Relaxed structures from a DFT study of an ordered alloy with Al on 1 of 8 Ga sites in GaN (P63mc); wurtzite structure, neutral Ga7AlN8 cell of symmetry P3m1, in shear on (10-10) along [-12-10]

They can include metastable forms, forms that only their symmetry keeps from distorting, and reference structures, such as a clean host or a free molecule. Many lattices were held, and may come from another functional.

The crystal with its guest (Ga7AlN8), relaxed in r2SCAN with the lattice free:
{"group": "P3m1", "cell": {"a": 6.352, "c": 5.168}, "sites": [["Al", "1b", "1/3", "2/3", 0.0007], ["Ga", "1a", 0, 0, 0.4997], ["Ga", "3d", 0.002, 0.501, 0.4997], ["Ga", "3d", 0.334, 0.167, 0.0001], ["N", "1a", 0, 0, 0.1226], ["N", "1b", "1/3", "2/3", 0.6341], ["N", "3d", 0.0078, 0.5039, 0.1205], ["N", "3d", 0.3339, 0.167, 0.622]]}

The crystal with its guest (1 Al, 7 Ga and 8 N atoms), relaxed in r2SCAN with its shear strain held at 1.4% and its other strains free:
16
Lattice="0.0002 5.1683 0 -3.0986 0 5.5024 6.3513 0 0" pbc="T T T"
N 1.607 1.891 0.917
N 4.783 1.954 0.92
Al 1.602 5.165 0.917
Ga 4.779 5.168 0.921
Ga 0.032 2.586 1.829
Ga 3.189 2.585 1.829
N 0.055 4.546 1.814
N 3.157 4.546 1.813
Ga 0.052 0 3.667
N 0.056 1.954 3.666
N 3.237 1.953 3.666
Ga 3.234 5.167 3.666
Ga -1.527 2.586 4.596
Ga 1.649 2.585 4.585
N -1.529 4.546 4.629
N 1.647 4.535 4.586

The crystal with its guest (1 Al, 7 Ga and 8 N atoms), relaxed in r2SCAN with its shear strain held at 3.5% and its other strains free:
16
Lattice="0.0007 5.1674 0 -2.9806 -0.0001 5.5061 6.3462 0 0" pbc="T T T"
N 1.636 1.891 0.916
N 4.81 1.953 0.918
Al 1.622 5.164 0.917
Ga 4.798 5.167 0.921
Ga 0.066 2.585 1.831
Ga 3.222 2.585 1.83
N 0.082 4.545 1.817
N 3.181 4.545 1.815
Ga 0.133 0 3.67
N 0.145 1.954 3.668
N 3.324 1.952 3.666
Ga 3.312 5.166 3.667
Ga -1.432 2.585 4.6
Ga 1.742 2.585 4.588
N -1.442 4.545 4.633
N 1.732 4.534 4.59

The crystal with its guest (1 Al, 7 Ga and 8 N atoms), relaxed in r2SCAN with its shear strain held at 7% and its other strains free:
16
Lattice="0.0016 5.1644 0 -2.7787 -0.0005 5.521 6.3276 0 0" pbc="T T T"
N 1.683 1.89 0.911
N 4.849 1.952 0.914
Al 1.651 5.161 0.92
Ga 4.82 5.163 0.922
Ga 0.126 2.583 1.837
Ga 3.273 2.584 1.835
N 0.125 4.541 1.83
N 3.215 4.543 1.826
Ga 0.266 0 3.68
N 0.295 1.953 3.672
N 3.465 1.95 3.668
Ga 3.437 5.162 3.675
Ga -1.269 2.583 4.613
Ga 1.897 2.583 4.602
N 1.87 4.53 4.61
N -1.294 4.543 4.653

The crystal with its guest (1 Al, 7 Ga and 8 N atoms), relaxed in r2SCAN with its shear strain held at 10.5% and its other strains free:
16
Lattice="0.0027 5.1587 0 -2.5711 -0.0017 5.5441 6.2975 0 0" pbc="T T T"
Ga 4.834 -0.001 0.923
N 1.725 1.887 0.906
N 4.877 1.951 0.907
Al 1.68 5.153 0.922
Ga 0.184 2.58 1.848
Ga 3.315 2.58 1.845
N 0.171 4.536 1.849
N 3.245 4.538 1.844
Ga 0.402 -0.001 3.694
N 3.598 1.948 3.672
N 0.444 1.951 3.677
Ga 3.559 5.156 3.688
Ga -1.106 2.579 4.634
Ga 2.045 2.579 4.623
N 2.008 4.525 4.639
N -1.142 4.536 4.682

The crystal with its guest (1 Al, 7 Ga and 8 N atoms), relaxed in r2SCAN with its shear strain held at 14% and its other strains free:
16
Lattice="0.0036 5.1508 0 -2.3595 -0.0028 5.5722 6.2594 0 0" pbc="T T T"
Ga 4.841 -0.001 0.927
N 1.766 1.884 0.895
N 4.9 1.948 0.897
Al 1.706 5.144 0.926
Ga 0.243 2.574 1.859
Ga 3.355 2.575 1.856
N 0.215 4.529 1.872
N 3.271 4.531 1.869
Ga 0.535 -0.001 3.711
N 0.593 1.949 3.682
N 3.728 1.944 3.676
Ga 3.675 5.146 3.704
Ga 2.192 2.574 4.648
Ga -0.941 2.574 4.659
N -0.988 4.53 4.72
N 2.141 4.519 4.676

The crystal with its guest (1 Al, 7 Ga and 8 N atoms), relaxed in r2SCAN with its shear strain held at 17.5% and its other strains free:
16
Lattice="0.0049 5.1403 0 -2.1436 -0.0041 5.6055 6.2127 0 0" pbc="T T T"
Ga 4.843 -0.001 0.93
N 1.806 1.88 0.885
N 4.916 1.945 0.885
Al 1.731 5.132 0.928
Ga 0.302 2.568 1.874
Ga 3.391 2.569 1.871
N 0.261 4.519 1.9
N 3.293 4.523 1.897
Ga 0.67 -0.002 3.73
N 0.741 1.945 3.687
N 3.853 1.939 3.681
Ga 3.786 5.133 3.723
Ga -0.773 2.567 4.691
Ga 2.336 2.566 4.678
N 2.273 4.509 4.721
N -0.832 4.52 4.764

The crystal with its guest (1 Al, 7 Ga and 8 N atoms), relaxed in r2SCAN with its shear strain held at 21% and its other strains free:
16
Lattice="0.0049 5.1263 0 -1.9259 -0.0059 5.6386 6.1624 0 0" pbc="T T T"
N 1.844 1.874 0.872
N 4.931 1.941 0.871
Al 1.754 5.116 0.93
Ga 4.847 5.125 0.932
Ga 0.362 2.56 1.889
Ga 3.424 2.56 1.885
N 0.304 4.508 1.93
N 3.311 4.511 1.926
Ga 0.803 -0.003 3.749
N 0.89 1.941 3.691
N 3.977 1.933 3.683
Ga 3.894 5.116 3.74
Ga -0.604 2.557 4.724
Ga 2.481 2.557 4.709
N -0.678 4.508 4.809
N 2.401 4.496 4.768

The crystal with its guest (1 Al, 7 Ga and 8 N atoms), relaxed in r2SCAN with its shear strain held at 24.5% and its other strains free:
16
Lattice="0.007 5.1108 0 -1.706 -0.0064 5.6735 6.1076 0 0" pbc="T T T"
Ga 4.839 -0.001 0.929
N 1.879 1.868 0.859
N 4.94 1.938 0.859
Al 1.781 5.096 0.93
Ga 0.42 2.549 1.911
Ga 3.453 2.551 1.903
N 0.35 4.494 1.96
N 3.332 4.499 1.959
N 1.04 1.935 3.697
N 4.099 1.929 3.686
Ga 0.945 5.106 3.762
Ga 4.003 5.1 3.757
Ga 2.625 2.547 4.746
Ga -0.434 2.548 4.759
N 2.531 4.483 4.815
N -0.519 4.496 4.856

The crystal with its guest (1 Al, 7 Ga and 8 N atoms), relaxed in r2SCAN with its shear strain held at 31.5% and its other strains free:
16
Lattice="0.0053 5.0709 0 -1.26 -0.007 5.7266 5.9858 0 0" pbc="T T T"
N 1.934 1.856 0.831
N 4.929 1.929 0.83
Al 1.832 5.046 0.914
Ga 4.832 5.065 0.921
Ga 0.51 2.523 1.948
Ga 3.483 2.524 1.95
N 0.435 4.463 2.011
N 3.356 4.47 2.024
N 1.343 1.93 3.686
N 4.341 1.918 3.683
Ga 1.232 5.063 3.765
Ga 4.227 5.053 3.777
Ga -0.091 2.522 4.825
Ga 2.903 2.522 4.813
N -0.188 4.465 4.933
N 2.788 4.455 4.903

The crystal with its guest (1 Al, 7 Ga and 8 N atoms), relaxed in r2SCAN with its shear strain held at 28% and its other strains free:
16
Lattice="0.0072 5.0917 0 -1.4838 -0.0063 5.7019 6.0483 0 0" pbc="T T T"
N 1.91 1.863 0.844
N 4.938 1.933 0.842
Al 1.806 5.073 0.925
Ga 4.84 5.088 0.928
Ga 0.467 2.537 1.925
Ga 3.473 2.539 1.925
N 0.394 4.479 1.988
N 3.345 4.485 1.993
N 1.19 1.933 3.691
N 4.219 1.924 3.685
Ga 1.088 5.086 3.77
Ga 4.116 5.078 3.771
Ga -0.262 2.536 4.791
Ga 2.763 2.536 4.777
N -0.354 4.481 4.898
N 2.661 4.47 4.861

The crystal with its guest (Ga7AlN8), relaxed in PBEsol with the lattice free:
{"group": "P3m1", "cell": {"a": 6.351, "c": 5.169}, "sites": [["Al", "1c", "2/3", "1/3", 0.0007], ["Ga", "1a", 0, 0, 0.4999], ["Ga", "3d", 0.167, 0.3339, 0.0001], ["Ga", "3d", 0.5008, 0.0017, 0.4996], ["N", "1a", 0, 0, 0.1228], ["N", "1c", "2/3", "1/3", 0.6329], ["N", "3d", 0.1669, 0.3339, 0.6222], ["N", "3d", 0.5035, 0.007, 0.1207]]}

The crystal with its guest (1 Al, 7 Ga and 8 N atoms), relaxed in PBEsol with its shear strain held at 1.4% and its other strains free:
16
Lattice="0.0004 5.1683 0 -3.0977 0 5.5019 6.3495 0 0" pbc="T T T"
N 1.608 1.897 0.917
N 4.783 1.953 0.92
Al 1.602 5.165 0.917
Ga 4.778 5.168 0.92
Ga 0.031 2.586 1.83
Ga 3.19 2.586 1.83
N 0.051 4.544 1.815
N 3.159 4.545 1.815
Ga 0.051 0 3.666
N 0.057 1.953 3.666
N 3.237 1.953 3.666
Ga 3.232 5.168 3.666
Ga -1.525 2.586 4.594
Ga 1.65 2.585 4.585
N -1.53 4.545 4.624
N 1.645 4.534 4.585

The crystal with its guest (1 Al, 7 Ga and 8 N atoms), relaxed in PBEsol with its shear strain held at 3.5% and its other strains free:
16
Lattice="0.0009 5.1675 0 -2.9798 -0.0003 5.5056 6.3445 0 0" pbc="T T T"
N 1.637 1.897 0.915
N 4.81 1.953 0.918
Al 1.622 5.164 0.917
Ga 4.796 5.167 0.921
Ga 0.066 2.585 1.831
Ga 3.223 2.586 1.831
N 0.078 4.543 1.819
N 3.183 4.544 1.818
Ga 0.132 0 3.669
N 0.146 1.953 3.667
N 3.324 1.952 3.666
Ga 3.311 5.166 3.667
Ga -1.431 2.585 4.598
Ga 1.742 2.584 4.588
N -1.443 4.544 4.629
N 1.73 4.533 4.59

The crystal with its guest (1 Al, 7 Ga and 8 N atoms), relaxed in PBEsol with its shear strain held at 7% and its other strains free:
16
Lattice="0.0018 5.1645 0 -2.7776 -0.0009 5.52 6.3253 0 0" pbc="T T T"
Ga 4.818 -0.001 0.922
N 1.683 1.895 0.911
N 4.847 1.952 0.914
Al 1.653 5.16 0.919
Ga 0.125 2.583 1.838
Ga 3.271 2.584 1.836
N 0.122 4.54 1.831
N 3.218 4.542 1.829
Ga 0.267 0 3.679
N 3.463 1.95 3.668
N 0.295 1.952 3.671
Ga 3.437 5.162 3.675
Ga -1.27 2.583 4.611
Ga 1.894 2.582 4.602
N -1.295 4.541 4.647
N 1.869 4.53 4.609

The crystal with its guest (1 Al, 7 Ga and 8 N atoms), relaxed in PBEsol with its shear strain held at 10.5% and its other strains free:
16
Lattice="0.0034 5.1597 0 -2.5705 -0.0015 5.5416 6.296 0 0" pbc="T T T"
Ga 4.832 -0.001 0.925
N 1.728 1.893 0.904
N 4.878 1.95 0.906
Al 1.682 5.155 0.921
Ga 0.184 2.581 1.846
Ga 3.316 2.581 1.845
N 0.167 4.536 1.849
N 3.247 4.538 1.848
Ga 0.401 0 3.692
N 3.599 1.947 3.671
N 0.445 1.951 3.674
Ga 3.558 5.157 3.687
Ga -1.106 2.581 4.63
Ga 2.044 2.579 4.62
N 2.005 4.525 4.638
N -1.144 4.537 4.675

The crystal with its guest (1 Al, 7 Ga and 8 N atoms), relaxed in PBEsol with its shear strain held at 14% and its other strains free:
16
Lattice="0.0043 5.152 0 -2.3576 -0.0034 5.5721 6.2552 0 0" pbc="T T T"
Ga 4.838 -0.001 0.929
N 1.769 1.89 0.893
N 4.899 1.948 0.895
Al 1.707 5.146 0.925
Ga 0.244 2.575 1.858
Ga 3.355 2.576 1.856
N 0.212 4.528 1.875
N 3.271 4.531 1.875
Ga 0.535 -0.002 3.712
N 0.594 1.947 3.679
N 3.726 1.943 3.675
Ga 3.672 5.147 3.706
Ga 2.19 2.573 4.647
Ga -0.94 2.575 4.657
N -0.991 4.529 4.716
N 2.138 4.518 4.679

The crystal with its guest (1 Al, 7 Ga and 8 N atoms), relaxed in PBEsol with its shear strain held at 17.5% and its other strains free:
16
Lattice="0.006 5.1424 0 -2.143 -0.0052 5.6031 6.2111 0 0" pbc="T T T"
Ga 4.843 -0.001 0.932
N 1.811 1.886 0.882
N 4.918 1.945 0.883
Al 1.734 5.135 0.927
Ga 0.303 2.569 1.871
Ga 3.393 2.57 1.871
N 0.258 4.519 1.901
N 3.294 4.523 1.902
Ga 0.668 -0.002 3.728
N 0.744 1.944 3.684
N 3.854 1.938 3.679
Ga 3.785 5.135 3.723
Ga -0.772 2.567 4.686
Ga 2.336 2.567 4.676
N 2.268 4.509 4.722
N -0.837 4.52 4.758

The crystal with its guest (1 Al, 7 Ga and 8 N atoms), relaxed in PBEsol with its shear strain held at 21% and its other strains free:
16
Lattice="0.0069 5.1278 0 -1.9244 -0.006 5.6358 6.159 0 0" pbc="T T T"
Ga 4.84 -0.001 0.933
N 1.85 1.88 0.868
N 4.932 1.941 0.871
Al 1.76 5.116 0.927
Ga 0.363 2.56 1.887
Ga 3.425 2.562 1.887
N 0.303 4.506 1.929
N 3.313 4.511 1.933
Ga 0.801 -0.003 3.743
N 0.894 1.939 3.688
N 3.977 1.932 3.682
Ga 3.892 5.118 3.742
Ga -0.603 2.559 4.717
Ga 2.48 2.558 4.708
N -0.682 4.508 4.802
N 2.394 4.497 4.768

The crystal with its guest (1 Al, 7 Ga and 8 N atoms), relaxed in PBEsol with its shear strain held at 24.5% and its other strains free:
16
Lattice="0.0089 5.1129 0 -1.7028 -0.0073 5.6694 6.1007 0 0" pbc="T T T"
Ga 4.837 -0.001 0.935
N 1.887 1.873 0.852
N 4.94 1.938 0.856
Al 1.79 5.097 0.926
Ga 0.422 2.55 1.904
Ga 3.452 2.553 1.904
N 0.351 4.493 1.958
N 3.333 4.5 1.97
N 1.041 1.935 3.687
N 4.095 1.928 3.683
Ga 0.936 -0.005 3.756
Ga 3.999 5.102 3.761
Ga 2.618 2.548 4.743
Ga -0.434 2.549 4.751
N -0.523 4.496 4.849
N 2.521 4.484 4.82

The crystal with its guest (1 Al, 7 Ga and 8 N atoms), relaxed in PBEsol with its shear strain held at 28% and its other strains free:
16
Lattice="0.0089 5.093 0 -1.4803 -0.0083 5.6979 6.0408 0 0" pbc="T T T"
N 1.925 1.866 0.836
N 4.943 1.934 0.841
Ga 4.836 -0.002 0.934
Al 1.822 5.071 0.915
Ga 0.477 2.537 1.92
Ga 3.478 2.54 1.928
N 0.402 4.477 1.982
N 3.351 4.484 2.004
N 1.187 1.93 3.683
N 4.211 1.921 3.686
Ga 1.081 5.086 3.76
Ga 4.102 5.079 3.775
Ga -0.266 2.535 4.785
Ga 2.752 2.537 4.777
N -0.367 4.479 4.887
N 2.641 4.471 4.871

The crystal with its guest (1 Al, 7 Ga and 8 N atoms), relaxed in PBEsol with its shear strain held at 28.88% and its other strains free:
16
Lattice="0.0095 5.0878 0 -1.4233 -0.0081 5.7045 6.0237 0 0" pbc="T T T"
N 1.933 1.866 0.829
N 4.943 1.932 0.84
Al 1.834 5.065 0.909
Ga 4.846 5.085 0.934
Ga 0.491 2.533 1.924
Ga 3.482 2.536 1.936
N 0.418 4.473 1.986
N 3.356 4.48 2.013
N 1.224 1.93 3.681
N 4.236 1.919 3.687
Ga 1.116 5.082 3.757
Ga 4.127 5.072 3.779
Ga -0.227 2.532 4.791
Ga 2.785 2.533 4.79
N -0.326 4.476 4.895
N 2.668 4.467 4.884

The crystal with its guest (1 Al, 7 Ga and 8 N atoms), relaxed in PBEsol with its shear strain held at 26.73% and its other strains free:
16
Lattice="0.0092 5.1006 0 -1.5604 -0.0077 5.689 6.0613 0 0" pbc="T T T"
N 1.912 1.87 0.84
N 4.941 1.935 0.848
Al 1.811 5.081 0.917
Ga 4.844 5.099 0.936
Ga 0.459 2.542 1.913
Ga 3.468 2.545 1.921
N 0.386 4.483 1.972
N 3.343 4.49 1.993
N 1.135 1.932 3.684
N 4.167 1.923 3.687
Ga 1.022 -0.006 3.758
Ga 4.063 5.087 3.773
Ga -0.327 2.541 4.772
Ga 2.703 2.541 4.768
N -0.423 4.486 4.873
N 2.595 4.476 4.855

The crystal with its guest (Ga7AlN8), relaxed in RPBE with the lattice free:
{"group": "P3m1", "cell": {"a": 6.464, "c": 5.258}, "sites": [["Al", "1b", "1/3", "2/3", 0.0006], ["Ga", "1a", 0, 0, 0.4999], ["Ga", "3d", 0.002, 0.501, 0.4998], ["Ga", "3d", 0.3339, 0.1669, 0.0002], ["N", "1a", 0, 0, 0.1226], ["N", "1b", "1/3", "2/3", 0.6348], ["N", "3d", 0.0086, 0.5043, 0.1201], ["N", "3d", 0.3339, 0.167, 0.6219]]}

The crystal with its guest (1 Al, 7 Ga and 8 N atoms), relaxed in RPBE with its shear strain held at 1.4% and its other strains free:
16
Lattice="0.0003 5.2584 0 -3.1529 0 5.5984 6.4625 0 0" pbc="T T T"
N 1.636 1.92 0.933
N 4.868 1.988 0.936
Al 1.629 5.255 0.933
Ga 4.862 5.257 0.936
N 0.059 4.627 1.843
N 3.208 4.627 1.842
Ga 0.034 2.63 1.861
Ga 3.246 2.63 1.86
N 0.058 1.988 3.731
N 3.294 1.988 3.73
Ga 0.052 5.257 3.731
Ga 3.289 5.257 3.73
Ga -1.552 2.63 4.677
Ga 1.68 2.63 4.665
N -1.557 4.627 4.713
N 1.674 4.613 4.666

The crystal with its guest (1 Al, 7 Ga and 8 N atoms), relaxed in RPBE with its shear strain held at 3.5% and its other strains free:
16
Lattice="0.0006 5.2576 0 -3.0327 -0.0002 5.6028 6.4572 0 0" pbc="T T T"
N 1.665 1.92 0.931
N 4.895 1.988 0.935
Al 1.649 5.254 0.934
Ga 4.88 5.257 0.937
N 0.087 4.625 1.847
N 3.232 4.627 1.845
Ga 0.07 2.629 1.863
Ga 3.279 2.63 1.861
N 0.148 1.988 3.732
N 3.382 1.987 3.73
Ga 0.134 5.257 3.735
Ga 3.368 5.256 3.733
Ga -1.455 2.63 4.68
Ga 1.775 2.629 4.669
N -1.467 4.626 4.719
N 1.761 4.613 4.671

The crystal with its guest (1 Al, 7 Ga and 8 N atoms), relaxed in RPBE with its shear strain held at 7% and its other strains free:
16
Lattice="0.0013 5.2549 0 -2.8279 -0.0009 5.6174 6.4395 0 0" pbc="T T T"
N 1.711 1.918 0.928
N 4.933 1.987 0.93
Al 1.679 5.251 0.936
Ga 4.904 5.254 0.939
Ga 0.13 2.628 1.869
Ga 3.33 2.628 1.867
N 0.132 4.623 1.859
N 3.269 4.624 1.856
Ga 0.27 -0.001 3.745
N 0.299 1.987 3.736
N 3.524 1.986 3.733
Ga 3.497 5.253 3.74
Ga -1.291 2.628 4.694
Ga 1.93 2.628 4.682
N -1.315 4.623 4.738
N 1.905 4.61 4.69

The crystal with its guest (1 Al, 7 Ga and 8 N atoms), relaxed in RPBE with its shear strain held at 10.5% and its other strains free:
16
Lattice="0.0025 5.2507 0 -2.6176 -0.0013 5.6401 6.4107 0 0" pbc="T T T"
Ga 4.917 0 0.941
N 1.755 1.916 0.921
N 4.964 1.986 0.924
Al 1.707 5.246 0.938
Ga 0.192 2.626 1.878
Ga 3.376 2.626 1.876
N 0.178 4.618 1.877
N 3.3 4.62 1.874
N 0.45 1.986 3.742
N 3.661 1.983 3.737
Ga 0.406 -0.001 3.759
Ga 3.618 5.248 3.753
Ga -1.123 2.625 4.714
Ga 2.084 2.625 4.702
N 2.044 4.606 4.718
N -1.161 4.619 4.767

The crystal with its guest (1 Al, 7 Ga and 8 N atoms), relaxed in RPBE with its shear strain held at 14% and its other strains free:
16
Lattice="0.0039 5.2442 0 -2.4035 -0.0023 5.6688 6.3743 0 0" pbc="T T T"
Ga 4.925 0 0.944
N 1.797 1.913 0.912
N 4.988 1.983 0.914
Al 1.734 5.239 0.943
Ga 0.253 2.622 1.889
Ga 3.419 2.623 1.886
N 0.223 4.611 1.901
N 3.328 4.615 1.897
N 0.601 1.984 3.747
N 3.795 1.979 3.741
Ga 0.541 0 3.777
Ga 3.737 5.241 3.77
Ga -0.953 2.622 4.74
Ga 2.236 2.62 4.727
N -1.004 4.613 4.805
N 2.181 4.599 4.756

The crystal with its guest (1 Al, 7 Ga and 8 N atoms), relaxed in RPBE with its shear strain held at 17.5% and its other strains free:
16
Lattice="0.0052 5.236 0 -2.1837 -0.0036 5.7052 6.3265 0 0" pbc="T T T"
Ga 4.924 0.001 0.948
N 1.836 1.908 0.901
N 5.005 1.98 0.902
Al 1.757 5.229 0.947
Ga 0.315 2.617 1.905
Ga 3.457 2.619 1.9
N 0.27 4.603 1.931
N 3.35 4.607 1.927
N 3.922 1.975 3.746
Ga 0.675 -0.001 3.799
N 0.753 1.98 3.754
Ga 3.848 5.232 3.791
Ga -0.78 2.617 4.774
Ga 2.386 2.616 4.759
N 2.316 4.591 4.804
N -0.845 4.605 4.853

The crystal with its guest (1 Al, 7 Ga and 8 N atoms), relaxed in RPBE with its shear strain held at 21% and its other strains free:
16
Lattice="0.0061 5.224 0 -1.9637 -0.0051 5.7384 6.2784 0 0" pbc="T T T"
Ga 4.925 0.001 0.95
N 1.875 1.903 0.89
N 5.02 1.977 0.89
Al 1.783 5.215 0.949
Ga 0.374 2.61 1.92
Ga 3.493 2.612 1.916
N 0.315 4.592 1.959
N 3.372 4.596 1.955
Ga 0.811 -0.001 3.816
N 0.904 1.976 3.759
N 4.05 1.97 3.751
Ga 3.961 5.219 3.81
Ga -0.608 2.609 4.806
Ga 2.534 2.609 4.791
N 2.449 4.58 4.849
N -0.686 4.593 4.898

The crystal with its guest (1 Al, 7 Ga and 8 N atoms), relaxed in RPBE with its shear strain held at 24.5% and its other strains free:
16
Lattice="0.0069 5.2095 0 -1.7407 -0.006 5.7718 6.2242 0 0" pbc="T T T"
N 1.911 1.896 0.877
N 5.029 1.972 0.875
Al 1.808 5.197 0.949
Ga 4.923 0.001 0.951
Ga 0.433 2.601 1.937
Ga 3.523 2.604 1.931
N 0.361 4.578 1.989
N 3.391 4.584 1.986
Ga 0.948 -0.001 3.832
N 1.056 1.971 3.762
N 4.174 1.964 3.752
Ga 4.072 5.203 3.828
Ga -0.435 2.601 4.84
Ga 2.68 2.6 4.823
N -0.524 4.581 4.944
N 2.581 4.568 4.897

The crystal with its guest (1 Al, 7 Ga and 8 N atoms), relaxed in RPBE with its shear strain held at 29.75% and its other strains free:
16
Lattice="0.0079 5.1847 0 -1.4033 -0.0067 5.8185 6.1371 0 0" pbc="T T T"
Ga 4.916 0.001 0.947
N 1.957 1.886 0.858
N 5.033 1.967 0.852
Al 1.847 5.166 0.944
Ga 0.512 2.586 1.966
Ga 3.559 2.589 1.959
N 0.429 4.557 2.033
N 3.417 4.564 2.034
Ga 1.161 -0.002 3.847
N 1.283 1.964 3.763
N 4.359 1.957 3.752
Ga 4.241 5.177 3.849
Ga -0.174 2.586 4.894
Ga 2.896 2.586 4.873
N 2.781 4.548 4.966
N -0.274 4.56 5.011

The crystal with its guest (1 Al, 7 Ga and 8 N atoms), relaxed in RPBE with its shear strain held at 28% and its other strains free:
16
Lattice="0.0072 5.1939 0 -1.516 -0.0062 5.8046 6.1667 0 0" pbc="T T T"
Ga 4.917 0.001 0.949
N 1.942 1.89 0.865
N 5.032 1.969 0.86
Al 1.832 5.178 0.947
Ga 0.485 2.592 1.956
Ga 3.547 2.595 1.95
N 0.406 4.566 2.019
N 3.407 4.572 2.019
Ga 1.091 -0.001 3.844
N 1.208 1.967 3.763
N 4.298 1.96 3.753
Ga 4.185 5.187 3.844
Ga -0.26 2.591 4.876
Ga 2.825 2.591 4.857
N 2.715 4.555 4.944
N -0.357 4.567 4.99
